Crystal record: As4O2S2TeSe (Cm)

This crystal was modelled from Sb2OSSe (C2/m; itself a constructed crystal) by replacing 50% of the Se by Te in an ordered pattern, then replacing Sb by As.

Method
We optimised the atoms and lattice with plane-wave r2SCAN+D3(BJ) in our DFT code, keeping the symmetry. For comparison we relaxed it with the hybrid HSE06+D3(BJ) (our DFT code) and rVV10 (our DFT code).

Computing times, on virtual CPUs of a shared AMD EPYC server
Method | k-points | One run
r2SCAN+D3(BJ) (our DFT code) | 7×7×3 | 2.6 min on 1 CPU
rVV10 (our DFT code) | 7×7×3 | 1.8 min on 1 CPU
SCAN (VASP) | 7×7×3 | not given
LMBJ (VASP) | 7×7×3 | not given
DD-r2SCANH (VASP) | 4×4×2 | not given
HSE06+D3(BJ) (our DFT code) | 4×4×2 | 2.4 min on 1 CPU
One run is the wall time to compute the 10-atom cell from scratch, at fixed geometry with those k-points, plus any analysis of its bands, orbitals and charges, which differs between methods. One run of DD-r2SCANH (VASP) leaves out the run for its permittivity. Semilocal runs correct the energies, forces and stresses of HSE06+D3(BJ) (our DFT code) for a coarse k-mesh, and a single run's time leaves them out.

A machine-learned potential finds that this structure, once disturbed, distorts and gains at least 16 meV per atom. Spin-orbit coupling is left out of the properties listed below, though the crystal holds Te. The formation energy's elemental references include the S8 molecule. HSE06+D3(BJ) (our DFT code): In tests on layered crystals, this functional made a layer's own lattice about 1% too small, and put the layers about 3% too close. The HSE06+D3(BJ) k-mesh is coarse, which can put its gap about 0.05 eV off.

Structure
Monoclinic, Cm (No. 8), with a = 10.923 Å, b = 3.943 Å, c = 9.911 Å, β = 101.4°
O 2a (0.7439, 0, 0.929), 2a (0.2620, 0, 0.061)
S 2a (0.6646, 0, 0.598), 2a (0.3348, 0, 0.414)
Te 2a (0.5742, 0, 0.197)
Se 2a (0.4160, 0, 0.800)
As 2a (0.8683, 0, 0.610), 2a (0.1295, 0, 0.402), 2a (0.7916, 0, 0.114), 2a (0.2151, 0, 0.874)

Properties
Property | r2SCAN+D3(BJ) | HSE06+D3(BJ) | rVV10
Band gap (eV) | 1.01 | 1.20 | 0.78
Formation energy (eV/atom) | −0.420 | −0.390 | −0.452
Volume per atom (Å³) | 20.93 | 19.59 | 21.91
Harmonic-mean electron mass (m_e) | 0.347 | 0.295 | 0.350
Harmonic-mean hole mass (m_e) | 0.51 | 0.44 | 0.54
Highest TO phonon at Γ (cm⁻¹) | 657 | 677 | 594

In r2SCAN+D3(BJ) the gap is indirect; the valence edge is mainly Se p, Te p and S p.

Stability
At 0 K, r2SCAN+D3(BJ) finds it unstable, with imaginary vibration at the zone centre (down to 240i cm⁻¹).